Relaxed surfaces of CeSi (I41/amd)

Miller indices refer to the conventional cell with roughly a = 4.2 Å, c = 22.6 Å. A slab's termination, or an adsorbate's site, needn't be the most stable one. Unless it was free, the lattice is the bulk crystal's, which may come from another functional.

A (001) slab (4 Ce and 4 Si atoms, net moment 0.5 μB), relaxed in r2SCAN:
8
Lattice="4.1552 0 0 0 4.1552 0 0 0 24.4929" pbc="T T F"
Ce 0 3.116 7.863
Si 2.078 1.039 8.724
Si 2.078 3.116 10.148
Ce 0 1.039 11.054
Ce 2.078 3.116 13.439
Si 0 1.039 14.345
Si 2.078 1.039 15.769
Ce 0 3.116 16.63

A (001) slab with H added as an adsorbate (16 Ce, 1 H and 16 Si atoms, net moment 7.1 μB), relaxed in r2SCAN with the first 16 atoms held:
33
Lattice="8.3104 0 0 0 8.3104 0 0 0 24.4929" pbc="T T F"
Ce 0 3.116 6.613
Ce 4.155 3.116 6.613
Ce 0 7.272 6.613
Ce 4.155 7.272 6.613
Si 2.078 1.039 7.474
Si 6.233 1.039 7.474
Si 2.078 5.194 7.474
Si 6.233 5.194 7.474
Si 2.078 3.116 8.898
Si 6.233 3.116 8.898
Si 2.078 7.272 8.898
Si 6.233 7.272 8.898
Ce 0 1.039 9.804
Ce 4.155 1.039 9.804
Ce 0 5.194 9.804
Ce 4.155 5.194 9.804
Ce 2.078 3.116 12.157
Ce 6.233 3.118 12.206
Ce 2.078 7.274 12.195
Ce 6.233 7.267 12.204
Si 4.166 1.036 13.123
Si 8.299 1.036 13.123
Si 4.167 5.195 13.122
Si 8.299 5.195 13.122
Si 2.078 1.084 14.473
Si 2.078 5.152 14.467
Si 6.233 1.016 14.564
Si 6.233 5.219 14.565
Ce 4.16 3.118 15.378
Ce 8.305 3.118 15.378
Ce 0.163 7.272 15.494
Ce 3.992 7.272 15.494
H 2.078 7.268 16.86

A (001) slab with N added as an adsorbate (16 Ce, 1 N and 16 Si atoms, net moment 2.1 μB), relaxed in r2SCAN with the first 16 atoms held:
33
Lattice="8.3104 0 0 0 8.3104 0 0 0 24.4929" pbc="T T F"
Ce 0 3.116 6.613
Ce 4.155 3.116 6.613
Ce 0 7.272 6.613
Ce 4.155 7.272 6.613
Si 2.078 1.039 7.474
Si 6.233 1.039 7.474
Si 2.078 5.194 7.474
Si 6.233 5.194 7.474
Si 2.078 3.116 8.898
Si 6.233 3.116 8.898
Si 2.078 7.272 8.898
Si 6.233 7.272 8.898
Ce 0 1.039 9.804
Ce 4.155 1.039 9.804
Ce 0 5.194 9.804
Ce 4.155 5.194 9.804
Ce 2.079 3.165 12.223
Ce 6.233 3.197 12.165
Ce 2.079 7.229 12.224
Ce 6.233 7.196 12.168
Si 0.049 1.042 13.008
Si 4.109 1.042 13.007
Si 0.026 5.197 13.243
Si 4.131 5.197 13.247
Si 6.235 1.04 14.144
Si 2.08 1.042 14.463
Si 2.077 5.197 14.642
Si 6.235 5.196 14.639
Ce 4.332 2.909 15.448
Ce 8.14 2.913 15.445
Ce 4.329 7.483 15.446
Ce 8.145 7.478 15.443
N 6.223 1.057 15.902

A (001) slab (16 Ce and 16 Si atoms, net moment 9.8 μB), relaxed in r2SCAN with the first 16 atoms held:
32
Lattice="8.3104 0 0 0 8.3104 0 0 0 24.4929" pbc="T T F"
Ce 0 3.116 6.613
Ce 4.155 3.116 6.613
Ce 0 7.272 6.613
Ce 4.155 7.272 6.613
Si 2.078 1.039 7.474
Si 6.233 1.039 7.474
Si 2.078 5.194 7.474
Si 6.233 5.194 7.474
Si 2.078 3.116 8.898
Si 6.233 3.116 8.898
Si 2.078 7.272 8.898
Si 6.233 7.272 8.898
Ce 0 1.039 9.804
Ce 4.155 1.039 9.804
Ce 0 5.194 9.804
Ce 4.155 5.194 9.804
Ce 2.079 3.119 12.191
Ce 6.234 3.119 12.19
Ce 2.08 7.272 12.194
Ce 6.233 7.272 12.194
Si 0.001 1.04 13.094
Si 4.157 1.041 13.094
Si 0.001 5.196 13.096
Si 4.157 5.195 13.097
Si 2.08 1.041 14.53
Si 6.235 1.04 14.531
Si 2.08 5.195 14.532
Si 6.235 5.195 14.533
Ce 0.002 3.118 15.377
Ce 4.157 3.118 15.378
Ce 0.003 7.273 15.378
Ce 4.156 7.273 15.378
